Relaxed structures: Pnma Co2Si(101) on Pmmn Cu3Sn(021)

3 cells of Co2Si(101) on 2 of Cu3Sn(021), with [10-1] along [100]; the film is strained by +1.1% and −0.1% in the plane and −0.3% along its normal. The learned potential PET-MAD placed the film on the substrate, for up to three pairs of terminations. DFT then relaxed up to 6 Å on each side of the interface, with the rest of the substrate held and the rest of the film rigid, and the same atoms of each slab alone.

The interface (72 Co, 60 Cu, 36 Si and 20 Sn atoms), relaxed in r2SCAN+rVV10:
188
Lattice="8.5639 0 0 0 10.9685 0 0 0 35.84" pbc="T T F"
Sn 4.277 4.821 6.82
Sn 8.559 4.821 6.82
Cu 4.276 10.464 7.081
Cu 8.558 10.464 7.081
Cu 4.279 2.135 7.158
Cu 8.561 2.135 7.158
Cu 4.279 7.544 7.165
Cu 8.561 7.544 7.165
Sn 2.136 9 7.384
Sn 6.418 9 7.384
Cu 2.138 0.818 7.663
Cu 6.42 0.818 7.663
Cu 2.138 3.381 7.715
Cu 6.42 3.381 7.715
Cu 2.138 6.271 7.681
Cu 6.42 6.271 7.681
Cu 4.28 6.272 9.249
Cu 8.562 6.272 9.249
Cu 4.28 3.497 9.328
Cu 8.562 3.497 9.328
Cu 4.279 8.935 9.313
Cu 8.561 8.935 9.313
Sn 4.279 0.732 9.359
Sn 8.562 0.732 9.359
Cu 2.139 7.656 9.924
Cu 6.421 7.656 9.924
Cu 2.139 2.19 10.043
Cu 6.42 2.19 10.043
Sn 2.141 4.888 10.006
Sn 6.423 4.888 10.006
Cu 2.139 10.164 10.043
Cu 6.421 10.164 10.043
Cu 4.281 2.236 11.568
Cu 8.563 2.236 11.568
Cu 0 4.801 11.633
Cu 4.282 4.801 11.633
Sn 0 7.549 11.614
Sn 4.282 7.549 11.614
Cu 0 10.272 11.61
Cu 4.282 10.272 11.61
Sn 2.165 0.742 12.312
Sn 6.399 0.782 12.336
Cu 2.152 8.974 12.313
Cu 6.412 8.971 12.293
Cu 2.145 3.505 12.363
Cu 6.418 3.537 12.358
Cu 2.158 6.076 12.446
Cu 6.418 6.107 12.407
Cu 0.003 8.992 13.835
Cu 0.004 0.645 13.938
Cu 4.291 9.116 13.923
Sn 4.304 3.399 14.047
Sn 8.554 3.402 14.038
Cu 0.027 6.128 13.951
Cu 4.286 6.064 14.016
Cu 4.291 0.678 14.141
Cu 6.454 10.277 14.495
Cu 6.46 4.92 14.627
Cu 2.187 10.303 14.564
Cu 2.152 1.914 14.736
Cu 2.137 4.857 14.719
Sn 2.223 7.594 14.68
Sn 6.355 7.623 14.684
Cu 6.443 1.762 14.938
Cu 8.523 7.507 16.122
Sn 0.077 10.107 16.183
Cu 0.086 1.711 16.312
Cu 4.29 2.103 16.492
Cu 4.063 4.965 16.52
Cu 0.066 5.081 16.455
Sn 4.762 10.351 16.55
Cu 4.382 7.421 16.586
Cu 2.342 0.526 16.81
Sn 6.476 3.583 16.837
Cu 6.434 6.164 16.905
Cu 2.535 8.987 16.907
Sn 1.93 3.348 16.965
Cu 1.969 6.508 17.043
Cu 6.599 1.081 17.462
Cu 6.672 8.609 17.457
Co 8.344 3.108 18.449
Co 8.368 6.769 18.444
Co 8.316 10.464 18.535
Co 1.432 1.328 18.889
Si 4.557 1.265 18.89
Co 3.4 3.156 18.914
Co 1.417 4.959 18.896
Si 4.722 4.967 18.882
Co 3.367 6.734 18.908
Co 1.39 8.562 18.903
Si 4.554 8.584 18.867
Co 3.268 10.413 18.907
Co 5.953 6.823 19.202
Co 5.888 10.396 19.151
Co 5.922 3.063 19.252
Si 7.603 4.953 19.483
Si 7.667 1.313 19.626
Si 7.685 8.597 19.625
Si 1.395 10.429 20.238
Si 1.461 3.131 20.258
Si 1.451 6.767 20.256
Co 3.109 1.295 20.646
Co 3.149 4.948 20.64
Co 3.105 8.585 20.644
Co 7.676 3.15 20.947
Co 7.667 6.754 20.95
Co 5.803 1.252 20.986
Co 5.838 4.949 20.969
Co 5.809 8.614 20.979
Co 7.637 10.435 20.971
Si 4.473 6.776 21.123
Si 4.445 10.418 21.113
Si 4.472 3.112 21.152
Co 0.766 1.297 21.472
Co 0.788 4.949 21.47
Co 0.765 8.597 21.478
Co 2.472 3.117 22.314
Co 2.475 6.769 22.313
Co 2.453 10.427 22.296
Si 7.355 1.287 22.675
Si 7.372 4.946 22.677
Si 7.353 8.598 22.671
Co 4.154 1.283 22.845
Co 6.023 3.118 22.83
Co 4.165 4.941 22.845
Co 6.015 6.767 22.83
Co 4.157 8.6 22.842
Co 6.003 10.425 22.837
Co 0.1 3.115 23.164
Co 0.099 6.772 23.165
Co 0.095 10.428 23.167
Si 1.836 1.286 23.488
Si 1.835 4.944 23.488
Si 1.841 8.6 23.489
Si 4.158 3.113 24.229
Si 4.158 6.769 24.229
Si 4.158 10.425 24.229
Co 5.917 1.285 24.573
Co 5.917 4.941 24.573
Co 5.917 8.597 24.573
Co 8.561 1.288 24.916
Co 1.835 3.116 24.863
Co 8.561 4.944 24.916
Co 1.835 6.772 24.863
Co 8.561 8.601 24.916
Co 1.835 10.428 24.863
Si 7.226 3.115 25.057
Si 7.226 6.771 25.057
Si 7.226 10.427 25.057
Co 3.524 1.285 25.363
Co 3.524 4.941 25.363
Co 3.524 8.598 25.363
Co 5.254 3.115 26.228
Co 5.254 6.771 26.228
Co 5.254 10.428 26.228
Si 1.562 1.288 26.608
Si 1.562 4.944 26.608
Si 1.562 8.6 26.608
Co 6.925 1.286 26.802
Co 0.216 3.116 26.753
Co 6.925 4.942 26.802
Co 0.216 6.772 26.753
Co 6.925 8.598 26.802
Co 0.216 10.428 26.753
Co 2.894 3.116 27.04
Co 2.894 6.772 27.04
Co 2.894 10.428 27.04
Si 4.551 1.287 27.362
Si 4.551 4.944 27.362
Si 4.551 8.6 27.362
Si 7.138 3.115 28.356
Si 7.138 6.771 28.356
Si 7.138 10.427 28.356
Co 0.102 1.287 28.523
Co 0.102 4.943 28.523
Co 0.102 8.599 28.523
Co 4.645 3.116 28.706
Co 4.645 6.773 28.706
Co 4.645 10.429 28.706
Co 2.736 1.287 28.759
Co 2.736 4.943 28.759
Co 2.736 8.599 28.759
Si 1.437 3.115 28.864
Si 1.437 6.771 28.864
Si 1.437 10.428 28.864
Co 6.043 1.286 29.073
Co 6.043 4.942 29.073
Co 6.043 8.598 29.073

The slab of Pmmn Cu3Sn(021) alone (60 Cu and 20 Sn atoms), relaxed in r2SCAN+rVV10:
80
Lattice="8.5639 0 0 0 10.9685 0 0 0 24" pbc="T T F"
Sn 4.277 4.821 6.833
Sn 8.559 4.821 6.833
Cu 4.276 10.464 7.094
Cu 8.558 10.464 7.094
Cu 4.279 2.135 7.171
Cu 8.561 2.135 7.171
Cu 4.279 7.544 7.178
Cu 8.561 7.544 7.178
Sn 2.136 9 7.397
Sn 6.418 9 7.397
Cu 2.138 0.818 7.676
Cu 6.42 0.818 7.676
Cu 2.138 3.381 7.728
Cu 6.42 3.381 7.728
Cu 2.138 6.271 7.694
Cu 6.42 6.271 7.694
Cu 4.28 3.497 9.341
Cu 8.562 3.497 9.341
Cu 4.28 6.272 9.262
Cu 8.562 6.272 9.262
Cu 4.279 8.935 9.326
Cu 8.561 8.935 9.326
Sn 4.279 0.732 9.372
Sn 8.562 0.732 9.372
Cu 2.139 7.656 9.937
Cu 6.421 7.656 9.937
Sn 2.141 4.888 10.019
Sn 6.423 4.888 10.019
Cu 2.139 2.19 10.056
Cu 6.42 2.19 10.056
Cu 2.139 10.164 10.056
Cu 6.421 10.164 10.056
Cu 4.281 2.236 11.581
Cu 8.563 2.236 11.581
Cu 0 4.801 11.646
Cu 4.282 4.801 11.646
Sn 0 7.549 11.627
Sn 4.282 7.549 11.627
Cu 0 10.272 11.623
Cu 4.282 10.272 11.623
Cu 2.14 3.49 12.309
Cu 6.422 3.49 12.309
Cu 2.141 9.008 12.325
Cu 6.423 9.008 12.325
Sn 2.14 0.739 12.374
Sn 6.422 0.739 12.374
Cu 2.141 6.058 12.44
Cu 6.423 6.058 12.44
Sn 4.281 3.406 14.017
Sn 8.563 3.406 14.017
Cu -0.001 6.125 13.981
Cu 4.281 6.125 13.981
Cu 4.281 9.102 13.974
Cu 8.563 9.102 13.974
Cu 4.281 0.631 14.095
Cu 8.563 0.631 14.095
Sn 2.14 7.592 14.634
Sn 6.422 7.592 14.634
Cu 2.14 4.809 14.662
Cu 6.422 4.809 14.662
Cu 2.14 10.327 14.692
Cu 6.422 10.327 14.692
Cu 2.14 2.018 14.781
Cu 6.421 2.018 14.781
Cu 4.28 4.925 16.276
Cu 8.562 4.925 16.276
Cu 4.28 7.488 16.326
Cu 8.562 7.488 16.326
Cu 4.28 2.018 16.354
Cu 8.562 2.018 16.354
Sn 4.28 10.254 16.628
Sn 8.562 10.254 16.628
Cu 2.139 0.741 16.842
Cu 6.421 0.741 16.842
Cu 2.139 6.18 16.822
Cu 6.421 6.18 16.822
Cu 2.139 8.777 16.932
Cu 6.421 8.777 16.932
Sn 2.139 3.495 17.168
Sn 6.421 3.495 17.168

The strained slab of Pnma Co2Si(101) alone (72 Co and 36 Si atoms), relaxed in r2SCAN+rVV10:
108
Lattice="8.5639 0 0 0 10.9685 0 0 0 24" pbc="T T F"
Co 0.035 3.106 6.776
Co 0.036 6.762 6.776
Co 0.036 10.418 6.776
Si 4.629 1.278 6.904
Si 4.633 4.934 6.903
Si 4.629 8.59 6.904
Co 1.39 1.278 7.145
Co 3.32 3.107 7.116
Co 1.389 4.934 7.146
Co 3.319 6.761 7.116
Co 1.39 8.59 7.145
Co 3.319 10.418 7.116
Co 5.922 3.105 7.347
Co 5.922 6.763 7.347
Co 5.922 10.418 7.347
Si 7.432 1.278 7.432
Si 7.427 4.934 7.427
Si 7.432 8.59 7.433
Si 1.495 3.106 8.501
Si 1.495 6.762 8.501
Si 1.495 10.418 8.501
Co 3.151 1.278 8.791
Co 3.151 4.934 8.791
Co 3.151 8.59 8.791
Co 7.677 3.107 9.047
Co 7.677 6.761 9.047
Co 7.677 10.418 9.047
Co 5.848 1.277 9.114
Co 5.849 4.934 9.114
Co 5.848 8.591 9.114
Si 4.495 3.106 9.243
Si 4.495 6.762 9.243
Si 4.494 10.418 9.243
Co 0.799 1.278 9.639
Co 0.8 4.934 9.64
Co 0.799 8.59 9.639
Co 2.533 3.106 10.491
Co 2.533 6.762 10.491
Co 2.533 10.418 10.491
Si 7.388 1.278 10.786
Si 7.388 4.934 10.786
Si 7.388 8.59 10.786
Co 4.213 1.277 10.979
Co 6.049 3.106 10.957
Co 4.213 4.933 10.979
Co 6.049 6.761 10.957
Co 4.213 8.59 10.979
Co 6.049 10.418 10.957
Co 0.123 3.107 11.297
Co 0.123 6.763 11.297
Co 0.123 10.419 11.297
Si 1.871 1.278 11.634
Si 1.871 4.935 11.634
Si 1.87 8.591 11.634
Si 4.196 3.105 12.365
Si 4.196 6.761 12.365
Si 4.196 10.417 12.365
Co 5.954 1.276 12.709
Co 5.954 4.932 12.709
Co 5.954 8.589 12.709
Co 1.872 3.107 12.999
Co 1.872 6.763 12.999
Co 1.872 10.419 12.999
Co 0.034 1.28 13.052
Co 0.034 4.936 13.052
Co 0.034 8.592 13.052
Si 7.264 3.106 13.193
Si 7.264 6.763 13.193
Si 7.264 10.419 13.193
Co 3.561 1.277 13.499
Co 3.561 4.933 13.499
Co 3.561 8.589 13.499
Co 5.291 3.107 14.364
Co 5.291 6.763 14.364
Co 5.291 10.419 14.364
Si 1.599 1.279 14.744
Si 1.599 4.935 14.744
Si 1.599 8.591 14.744
Co 6.963 1.277 14.938
Co 0.253 3.107 14.889
Co 6.963 4.933 14.938
Co 0.253 6.763 14.889
Co 6.963 8.589 14.938
Co 0.253 10.42 14.889
Co 2.931 3.107 15.176
Co 2.931 6.763 15.176
Co 2.931 10.419 15.176
Si 4.588 1.279 15.498
Si 4.588 4.935 15.498
Si 4.588 8.591 15.498
Si 7.175 3.106 16.492
Si 7.175 6.762 16.492
Si 7.175 10.418 16.492
Co 0.139 1.278 16.659
Co 0.139 4.934 16.659
Co 0.139 8.59 16.659
Co 4.683 3.108 16.842
Co 4.683 6.764 16.842
Co 4.683 10.42 16.842
Co 2.774 1.278 16.895
Co 2.774 4.934 16.895
Co 2.774 8.591 16.895
Si 1.475 3.107 17
Si 1.475 6.763 17
Si 1.475 10.419 17
Co 6.081 1.278 17.209
Co 6.081 4.934 17.209
Co 6.081 8.59 17.209

The interface (72 Co, 60 Cu, 36 Si and 20 Sn atoms), relaxed in r2SCAN+rVV10:
188
Lattice="8.5639 0 0 0 10.9685 0 0 0 35.84" pbc="T T F"
Sn 4.277 4.821 6.708
Sn 8.559 4.821 6.708
Cu 4.279 2.135 7.046
Cu 8.561 2.135 7.046
Cu 4.276 10.464 6.969
Cu 8.558 10.464 6.969
Cu 4.279 7.544 7.053
Cu 8.561 7.544 7.053
Sn 2.136 9 7.272
Sn 6.418 9 7.272
Cu 2.138 0.818 7.551
Cu 6.42 0.818 7.551
Cu 2.138 3.381 7.603
Cu 6.42 3.381 7.603
Cu 2.138 6.271 7.569
Cu 6.42 6.271 7.569
Cu 4.28 6.272 9.137
Cu 8.562 6.272 9.137
Sn 4.279 0.732 9.247
Sn 8.562 0.732 9.247
Cu 4.28 3.497 9.216
Cu 8.562 3.497 9.216
Cu 4.279 8.935 9.201
Cu 8.561 8.935 9.201
Cu 2.139 7.656 9.812
Cu 6.421 7.656 9.812
Cu 2.139 2.19 9.931
Cu 6.42 2.19 9.931
Sn 2.141 4.888 9.894
Sn 6.423 4.888 9.894
Cu 2.139 10.164 9.931
Cu 6.421 10.164 9.931
Cu 4.281 2.236 11.456
Cu 8.563 2.236 11.456
Cu 0 4.801 11.521
Cu 4.282 4.801 11.521
Sn 0 7.549 11.502
Sn 4.282 7.549 11.502
Cu 0 10.272 11.498
Cu 4.282 10.272 11.498
Sn 2.134 0.749 12.204
Sn 6.428 0.743 12.188
Cu 2.134 3.488 12.215
Cu 2.141 8.977 12.232
Cu 6.434 8.989 12.201
Cu 6.423 3.518 12.252
Cu 6.434 6.13 12.295
Cu 2.131 6.024 12.364
Cu 4.266 0.707 13.833
Cu 4.29 9.034 13.77
Cu 0.038 9.08 13.831
Cu 0.017 0.656 13.867
Sn 0.002 3.468 13.895
Sn 4.25 3.489 13.882
Cu 0.005 6.117 13.915
Cu 4.282 6.168 13.87
Cu 6.416 4.945 14.476
Cu 2.146 10.341 14.455
Cu 6.479 10.34 14.521
Cu 6.371 1.875 14.599
Cu 2.117 2.096 14.632
Sn 2.114 7.504 14.566
Sn 6.477 7.666 14.564
Cu 2.119 4.825 14.851
Cu 8.421 1.793 16.09
Sn 4.344 10.326 16.121
Cu 4.168 2.15 16.224
Cu 4.265 4.993 16.237
Cu 4.289 7.523 16.182
Cu 0.108 5.201 16.488
Cu 0.023 7.599 16.503
Sn 8.472 10.223 16.469
Cu 2.087 0.636 16.58
Sn 6.501 3.522 16.624
Cu 2.126 9.028 16.616
Cu 6.457 6.193 16.712
Cu 6.349 0.809 16.946
Cu 6.373 8.699 17.057
Sn 1.618 3.21 17.182
Cu 2.188 6.544 17.177
Si 3.451 1.242 18.388
Si 3.448 4.936 18.436
Si 3.421 8.469 18.411
Co 5.007 3.06 18.564
Co 4.991 6.749 18.566
Co 5.04 10.342 18.589
Co 1.092 1.218 18.821
Co 7.715 3.054 18.8
Co 7.734 6.754 18.784
Co 1.102 8.467 18.821
Co 7.634 10.368 18.843
Co 1.113 4.983 18.869
Si 6.418 4.934 19.126
Si 6.373 1.237 19.241
Si 6.376 8.53 19.31
Co 2.78 3.079 19.545
Co 2.794 10.358 19.501
Co 2.787 6.709 19.65
Co 4.43 1.238 20.376
Co 4.479 4.89 20.381
Co 4.422 8.543 20.398
Si 0.728 10.364 20.377
Si 0.722 3.063 20.468
Si 0.702 6.728 20.494
Co 8.012 1.224 20.776
Co 6.164 3.064 20.776
Co 7.992 4.888 20.764
Co 6.171 6.716 20.784
Co 8.018 8.563 20.806
Co 6.135 10.38 20.825
Co 2.025 1.217 21.111
Co 2.027 4.88 21.148
Co 2.019 8.574 21.127
Si 3.844 3.064 21.532
Si 3.797 10.379 21.509
Si 3.885 6.712 21.571
Si 6.166 1.245 22.189
Si 6.172 4.886 22.188
Si 6.158 8.543 22.194
Co 7.9 3.065 22.497
Co 7.903 6.711 22.506
Co 7.903 10.381 22.507
Co 3.807 1.233 22.868
Co 1.97 3.051 22.869
Co 3.809 4.882 22.878
Co 1.969 6.722 22.858
Co 3.804 8.556 22.876
Co 1.967 10.381 22.879
Si 0.624 1.235 23.031
Si 0.628 4.887 23.041
Si 0.624 8.55 23.04
Co 5.508 3.064 23.36
Co 5.51 6.715 23.361
Co 5.505 10.378 23.361
Co 7.189 1.236 24.229
Co 7.189 4.892 24.229
Co 7.189 8.548 24.229
Si 3.521 3.062 24.567
Si 3.521 6.719 24.567
Si 3.521 10.375 24.567
Co 2.186 1.234 24.734
Co 0.335 3.062 24.745
Co 2.186 4.89 24.734
Co 0.335 6.718 24.745
Co 2.186 8.547 24.734
Co 0.335 10.374 24.745
Co 4.824 1.234 25.066
Co 4.824 4.89 25.066
Co 4.824 8.546 25.066
Si 6.584 3.063 25.388
Si 6.584 6.719 25.388
Si 6.584 10.376 25.388
Si 0.325 1.234 26.092
Si 0.325 4.89 26.092
Si 0.325 8.546 26.092
Co 2.087 3.063 26.472
Co 2.087 6.719 26.472
Co 2.087 10.375 26.472
Co 6.554 1.235 26.786
Co 4.757 3.061 26.804
Co 6.554 4.891 26.786
Co 4.757 6.718 26.804
Co 6.554 8.547 26.786
Co 4.757 10.374 26.804
Si 3.397 1.234 26.992
Si 3.397 4.891 26.992
Si 3.397 8.547 26.992
Co 8.219 3.062 27.242
Co 8.219 6.719 27.242
Co 8.219 10.375 27.242
Co 1.386 1.235 28.092
Co 1.386 4.891 28.092
Co 1.386 8.547 28.092
Co 4.97 1.235 28.603
Co 3.095 3.062 28.584
Si 6.279 3.063 28.568
Co 4.97 4.891 28.603
Co 3.095 6.718 28.584
Si 6.279 6.719 28.568
Co 4.97 8.548 28.603
Co 3.095 10.374 28.584
Si 6.279 10.375 28.568
Co 7.682 1.233 28.904
Co 7.682 4.889 28.904
Co 7.682 8.546 28.904
Si 0.801 3.063 29.189
Si 0.801 6.719 29.189
Si 0.801 10.375 29.189

The strained slab of Pnma Co2Si(101) alone (72 Co and 36 Si atoms), relaxed in r2SCAN+rVV10:
108
Lattice="8.5639 0 0 0 10.9685 0 0 0 24" pbc="T T F"
Si 3.384 1.234 6.596
Si 3.386 4.889 6.596
Si 3.384 8.545 6.596
Co 5.077 3.061 6.881
Co 5.077 6.717 6.881
Co 5.078 10.374 6.882
Co 1.076 1.234 7.196
Si 6.487 1.233 7.17
Co 7.803 3.061 7.189
Co 1.077 4.889 7.197
Si 6.486 4.889 7.17
Co 7.802 6.717 7.189
Co 1.076 8.546 7.196
Si 6.486 8.545 7.17
Co 7.802 10.373 7.189
Co 2.812 3.062 7.702
Co 2.812 6.717 7.702
Co 2.811 10.374 7.702
Co 4.527 1.233 8.564
Co 4.527 4.889 8.564
Co 4.527 8.545 8.564
Si 0.791 3.061 8.785
Si 0.791 6.717 8.784
Si 0.791 10.373 8.784
Co 8.002 1.233 9.009
Co 6.187 3.061 9.002
Co 8.002 4.889 9.009
Co 6.187 6.717 9.002
Co 8.002 8.545 9.009
Co 6.187 10.373 9.002
Co 2.106 1.233 9.327
Co 2.106 4.889 9.328
Co 2.106 8.545 9.327
Si 3.854 3.061 9.7
Si 3.854 6.717 9.7
Si 3.854 10.373 9.7
Si 6.162 1.233 10.395
Si 6.162 4.889 10.395
Si 6.162 8.546 10.395
Co 7.902 3.061 10.72
Co 7.902 6.717 10.72
Co 7.902 10.373 10.72
Co 3.842 1.233 11.063
Co 1.992 3.061 11.066
Co 3.842 4.889 11.063
Co 1.992 6.717 11.066
Co 3.842 8.545 11.063
Co 1.992 10.373 11.066
Si 0.648 1.233 11.233
Si 0.648 4.889 11.233
Si 0.648 8.545 11.233
Co 5.526 3.061 11.573
Co 5.526 6.717 11.573
Co 5.526 10.374 11.573
Co 7.215 1.234 12.429
Co 7.215 4.89 12.429
Co 7.215 8.546 12.429
Si 3.546 3.061 12.767
Si 3.546 6.717 12.767
Si 3.546 10.373 12.767
Co 2.212 1.233 12.934
Co 0.36 3.06 12.945
Co 2.212 4.889 12.934
Co 0.36 6.716 12.945
Co 2.212 8.545 12.934
Co 0.36 10.373 12.945
Co 4.85 1.232 13.266
Co 4.85 4.889 13.266
Co 4.85 8.545 13.266
Si 6.609 3.062 13.588
Si 6.609 6.718 13.588
Si 6.609 10.374 13.588
Si 0.35 1.232 14.292
Si 0.35 4.888 14.292
Si 0.35 8.544 14.292
Co 2.112 3.061 14.672
Co 2.112 6.718 14.672
Co 2.112 10.374 14.672
Co 6.579 1.234 14.985
Co 4.782 3.06 15.004
Co 6.579 4.89 14.985
Co 4.782 6.716 15.004
Co 6.579 8.546 14.985
Co 4.782 10.372 15.004
Si 3.422 1.233 15.192
Si 3.422 4.889 15.192
Si 3.422 8.545 15.192
Co 8.244 3.061 15.442
Co 8.244 6.717 15.442
Co 8.244 10.373 15.442
Co 1.411 1.234 16.292
Co 1.411 4.89 16.292
Co 1.411 8.546 16.292
Co 4.995 1.234 16.802
Co 3.12 3.06 16.784
Si 6.304 3.062 16.767
Co 4.995 4.89 16.802
Co 3.12 6.717 16.784
Si 6.304 6.718 16.767
Co 4.995 8.546 16.802
Co 3.12 10.373 16.784
Si 6.304 10.374 16.767
Co 7.707 1.232 17.104
Co 7.707 4.888 17.104
Co 7.707 8.544 17.104
Si 0.827 3.062 17.389
Si 0.827 6.718 17.389
Si 0.827 10.374 17.389

The interface (72 Co, 60 Cu, 36 Si and 20 Sn atoms), relaxed in r2SCAN+rVV10:
188
Lattice="8.5639 0 0 0 10.9685 0 0 0 36" pbc="T T F"
Sn 4.277 4.821 6.569
Sn 8.559 4.821 6.569
Cu 4.276 10.464 6.83
Cu 8.558 10.464 6.83
Cu 4.279 2.135 6.907
Cu 8.561 2.135 6.907
Cu 4.279 7.544 6.914
Cu 8.561 7.544 6.914
Sn 2.136 9 7.133
Sn 6.418 9 7.133
Cu 2.138 0.818 7.412
Cu 6.42 0.818 7.412
Cu 2.138 6.271 7.43
Cu 6.42 6.271 7.43
Cu 2.138 3.381 7.464
Cu 6.42 3.381 7.464
Cu 4.28 6.272 8.998
Cu 8.562 6.272 8.998
Sn 4.279 0.732 9.108
Sn 8.562 0.732 9.108
Cu 4.28 3.497 9.077
Cu 8.562 3.497 9.077
Cu 4.279 8.935 9.062
Cu 8.561 8.935 9.062
Cu 2.139 7.656 9.673
Cu 6.421 7.656 9.673
Cu 2.139 2.19 9.792
Cu 6.42 2.19 9.792
Sn 2.141 4.888 9.755
Sn 6.423 4.888 9.755
Cu 2.139 10.164 9.793
Cu 6.421 10.164 9.793
Cu 4.281 2.236 11.317
Cu 8.563 2.236 11.317
Cu 0 4.801 11.382
Cu 4.282 4.801 11.382
Sn 0 7.549 11.363
Sn 4.282 7.549 11.363
Cu 0 10.272 11.359
Cu 4.282 10.272 11.359
Sn 2.181 0.717 12.078
Sn 6.374 0.716 12.125
Cu 2.15 3.475 12.059
Cu 6.377 3.507 12.056
Cu 2.156 6.146 12.086
Cu 2.151 9.018 12.054
Cu 6.384 6.133 12.194
Cu 6.422 8.973 12.16
Cu 0 0.597 13.595
Cu 8.521 6.2 13.629
Sn 8.457 3.42 13.7
Cu 8.553 9.072 13.688
Cu 4.326 9.159 13.688
Sn 4.289 3.437 13.814
Cu 4.264 0.706 13.937
Cu 4.276 6.111 13.874
Cu 2.066 4.854 14.141
Sn 2.186 7.668 14.293
Cu 2.107 1.983 14.384
Cu 6.399 4.844 14.402
Cu 2.08 10.392 14.548
Cu 6.367 1.905 14.59
Sn 6.402 7.547 14.594
Cu 6.523 10.34 14.571
Cu 8.514 1.667 15.787
Cu 8.374 5.327 15.906
Cu 0.063 7.706 15.962
Sn 4.269 10.285 16.216
Cu 4.373 2.275 16.299
Cu 2.282 6.06 16.277
Cu 4.395 7.413 16.31
Sn 1.698 3.602 16.392
Cu 4.73 4.98 16.36
Sn 0.173 10.245 16.594
Cu 2.201 1.036 16.672
Cu 2.209 8.544 16.741
Cu 6.468 0.708 16.895
Sn 6.887 3.419 16.854
Cu 6.453 8.858 16.913
Cu 7.325 6.649 17.793
Co 0.358 1.183 18.409
Co 0.335 4.762 18.36
Si 3.591 4.832 18.446
Co 2.427 10.305 18.439
Si 3.78 1.16 18.49
Co 2.365 6.717 18.512
Co 0.385 8.485 18.453
Si 3.763 8.478 18.522
Co 2.426 2.916 18.555
Co 5.062 3.064 18.661
Co 4.976 6.596 18.689
Co 5.113 10.312 18.718
Si 6.732 1.149 19.175
Si 6.691 4.814 19.186
Si 6.726 8.545 19.186
Si 0.467 2.997 19.799
Si 0.469 6.631 19.784
Si 0.484 10.323 19.79
Co 2.156 1.133 20.202
Co 2.126 4.826 20.187
Co 2.152 8.517 20.211
Co 4.852 1.182 20.528
Co 6.662 2.987 20.533
Co 4.825 4.823 20.532
Co 6.673 6.666 20.484
Co 4.855 8.486 20.54
Si 3.485 6.659 20.639
Si 3.502 10.313 20.64
Co 6.681 10.322 20.573
Si 3.49 2.999 20.678
Co 8.35 1.173 20.982
Co 8.334 4.821 20.98
Co 8.35 8.486 20.986
Co 1.491 3.003 21.859
Co 1.493 6.653 21.857
Co 1.503 10.312 21.878
Si 6.387 1.174 22.246
Si 6.37 4.832 22.225
Si 6.388 8.484 22.246
Co 3.172 1.175 22.39
Co 5.014 2.997 22.387
Co 3.165 4.831 22.389
Co 5.013 6.659 22.37
Co 3.171 8.482 22.393
Co 5.011 10.314 22.382
Co 7.684 3.004 22.706
Co 7.682 6.655 22.693
Co 7.697 10.315 22.718
Si 0.854 1.177 23.033
Si 0.85 4.83 23.03
Si 0.855 8.481 23.032
Si 3.167 3.002 23.774
Si 3.167 6.658 23.774
Si 3.167 10.314 23.774
Co 4.912 1.167 24.111
Co 4.912 4.823 24.111
Co 4.912 8.479 24.111
Co 7.577 1.174 24.442
Co 0.858 3.003 24.421
Co 7.577 4.83 24.442
Co 0.858 6.659 24.421
Co 7.577 8.487 24.442
Co 0.858 10.316 24.421
Si 6.225 2.999 24.582
Si 6.225 6.655 24.582
Si 6.225 10.312 24.582
Co 2.555 1.173 24.96
Co 2.555 4.83 24.96
Co 2.555 8.486 24.96
Co 4.232 3.001 25.786
Co 4.232 6.657 25.786
Co 4.232 10.314 25.786
Si 0.564 1.174 26.161
Si 0.564 4.83 26.161
Si 0.564 8.486 26.161
Co 5.955 1.172 26.275
Co 7.79 3.002 26.29
Co 5.955 4.829 26.275
Co 7.79 6.658 26.29
Co 5.955 8.485 26.275
Co 7.79 10.314 26.29
Co 1.879 3.002 26.638
Co 1.879 6.659 26.638
Co 1.879 10.315 26.638
Si 3.613 1.174 27.009
Si 3.613 4.83 27.009
Si 3.613 8.486 27.009
Si 5.85 3.001 27.579
Si 5.85 6.658 27.579
Si 5.85 10.314 27.579
Co 7.627 1.175 28.064
Co 7.627 4.831 28.064
Co 7.627 8.487 28.064
Co 1.712 1.174 28.302
Co 3.616 3.002 28.334
Co 1.712 4.83 28.302
Co 3.616 6.658 28.334
Co 1.712 8.486 28.302
Co 3.616 10.314 28.334
Si 0.374 3.003 28.483
Si 0.374 6.659 28.483
Si 0.374 10.315 28.483
Co 5.272 1.174 28.734
Co 5.272 4.83 28.734
Co 5.272 8.486 28.734
Co 6.88 3.004 29.484
Co 6.88 6.66 29.484
Co 6.88 10.316 29.484
